Relaxed structures: Fm-3m Ag(110) on Cmcm BaPdS2(110)

6 cells of Ag(110) on 2 of BaPdS2(110), with [1-10] along [001]; the film is strained by +3.2% and −2.9% in the plane and −0.6% along its normal. The learned potential PET-MAD placed the film on the substrate, for up to three pairs of terminations. DFT then relaxed up to 6 Å on each side of the interface, with the rest of the substrate held and the rest of the film rigid, and the same atoms of each slab alone.

The interface (Ag48Ba16Pd16S32), relaxed in r2SCAN+rVV10:
112
Lattice="5.6048 0 0 0 12.6375 0 0 0 46.08" pbc="T T F"
S 4.204 4.353 6.522
S 4.204 10.671 6.522
Ba 4.206 1.13 6.732
Ba 4.206 7.449 6.732
S 1.404 6.271 7.553
S 1.404 12.589 7.553
Pd 0.011 4.503 8.398
Pd 2.798 4.508 8.402
Pd 0.011 10.822 8.398
Pd 2.798 10.827 8.402
S 4.206 2.796 9.271
S 4.206 9.114 9.271
S 1.402 4.587 10.35
S 1.402 10.906 10.35
Ba 1.404 1.384 10.454
Ba 1.404 7.703 10.454
S 4.204 0.945 12.249
Ba 4.204 4.122 12.158
S 4.204 7.264 12.249
Ba 4.204 10.44 12.158
S 1.401 2.681 13.351
S 1.401 8.999 13.351
Pd 0 0.95 14.158
Pd 2.802 0.95 14.158
Pd 0 7.269 14.158
Pd 2.802 7.269 14.158
S 4.204 5.538 14.965
S 4.204 11.857 14.965
S 1.401 0.955 16.067
S 1.401 7.274 16.067
Ba 1.401 4.097 16.158
Ba 1.401 10.416 16.158
Ba 4.204 0.487 17.879
Ba 4.204 6.806 17.879
S 4.204 3.629 17.969
S 4.204 9.948 17.969
S 1.401 5.365 19.072
S 1.401 11.684 19.072
Pd 0 3.634 19.878
Pd 2.802 3.634 19.878
Pd 0 9.953 19.878
Pd 2.802 9.953 19.878
S 4.204 1.904 20.685
S 4.204 8.223 20.685
S 1.401 3.639 21.788
S 1.401 9.958 21.788
Ba 1.401 0.463 21.878
Ba 1.401 6.782 21.878
Ba 4.2 9.531 23.544
Ba 4.2 3.19 23.604
S 4.196 6.298 23.688
S 4.197 0.009 23.819
S 1.393 8.139 24.6
S 1.395 1.841 24.787
Pd 2.807 6.516 25.626
Pd 5.585 6.517 25.626
Pd 2.81 0.201 25.786
Pd 5.585 0.2 25.786
S 4.195 4.929 26.724
S 4.197 11.108 26.728
Ba 1.395 9.855 27.03
Ba 1.393 3.647 27.242
S 1.393 6.82 27.457
S 1.394 0.341 27.648
Ag 4.185 5.899 29.369
Ag 4.181 10.495 29.466
Ag 4.18 1.813 29.655
Ag 1.377 1.732 29.782
Ag 1.382 6.079 29.782
Ag 1.377 10.432 29.966
Ag 2.81 8.224 30.899
Ag 5.551 8.221 30.898
Ag 2.777 3.93 30.962
Ag 5.585 3.931 30.962
Ag 2.811 12.424 31.16
Ag 5.548 12.426 31.16
Ag 4.177 6.088 32.291
Ag 4.179 10.255 32.414
Ag 4.178 1.915 32.516
Ag 1.375 6.099 32.493
Ag 1.376 1.904 32.55
Ag 1.377 10.26 32.627
Ag 2.783 4.023 33.9
Ag 5.569 4.023 33.9
Ag 2.793 8.155 33.889
Ag 5.561 8.155 33.889
Ag 2.784 12.405 33.951
Ag 5.569 12.405 33.951
Ag 1.374 1.876 35.345
Ag 4.176 1.876 35.345
Ag 1.374 6.089 35.345
Ag 4.176 6.089 35.345
Ag 1.374 10.301 35.345
Ag 4.176 10.301 35.345
Ag 2.779 3.982 36.752
Ag 5.581 3.982 36.752
Ag 2.779 8.195 36.752
Ag 5.581 8.195 36.752
Ag 2.779 12.408 36.752
Ag 5.581 12.408 36.752
Ag 1.373 1.876 38.254
Ag 4.176 1.876 38.254
Ag 1.373 6.088 38.254
Ag 4.176 6.088 38.254
Ag 1.373 10.301 38.254
Ag 4.176 10.301 38.254
Ag 2.772 3.982 39.55
Ag 5.574 3.982 39.55
Ag 2.772 8.194 39.55
Ag 5.574 8.194 39.55
Ag 2.772 12.407 39.55
Ag 5.574 12.407 39.55

The strained slab of Fm-3m Ag(110) alone (Ag48), relaxed in r2SCAN+rVV10:
48
Lattice="5.6048 0 0 0 12.6375 0 0 0 23.04" pbc="T T F"
Ag 1.371 1.877 6.598
Ag 4.174 1.876 6.595
Ag 1.372 6.089 6.595
Ag 4.176 6.09 6.596
Ag 1.37 10.303 6.597
Ag 4.172 10.301 6.595
Ag 2.776 3.982 7.892
Ag 5.578 3.983 7.893
Ag 2.773 8.195 7.893
Ag 5.576 8.195 7.893
Ag 2.774 12.408 7.893
Ag 5.575 12.408 7.894
Ag 1.375 1.874 9.4
Ag 4.178 1.877 9.398
Ag 1.372 6.089 9.399
Ag 4.174 6.086 9.398
Ag 1.377 10.301 9.401
Ag 4.18 10.299 9.398
Ag 2.772 3.981 10.8
Ag 5.575 3.981 10.8
Ag 2.773 8.193 10.8
Ag 5.576 8.193 10.8
Ag 2.775 12.406 10.799
Ag 5.576 12.406 10.8
Ag 1.371 1.874 12.24
Ag 4.173 1.874 12.24
Ag 1.371 6.087 12.24
Ag 4.173 6.087 12.24
Ag 1.371 10.299 12.24
Ag 4.173 10.299 12.24
Ag 2.776 3.981 13.647
Ag 5.578 3.981 13.647
Ag 2.776 8.193 13.647
Ag 5.578 8.193 13.647
Ag 2.776 12.406 13.647
Ag 5.578 12.406 13.647
Ag 1.37 1.874 15.149
Ag 4.173 1.874 15.149
Ag 1.37 6.087 15.149
Ag 4.173 6.087 15.149
Ag 1.37 10.299 15.149
Ag 4.173 10.299 15.149
Ag 2.769 3.98 16.445
Ag 5.571 3.98 16.445
Ag 2.769 8.192 16.445
Ag 5.571 8.192 16.445
Ag 2.769 12.405 16.445
Ag 5.571 12.405 16.445
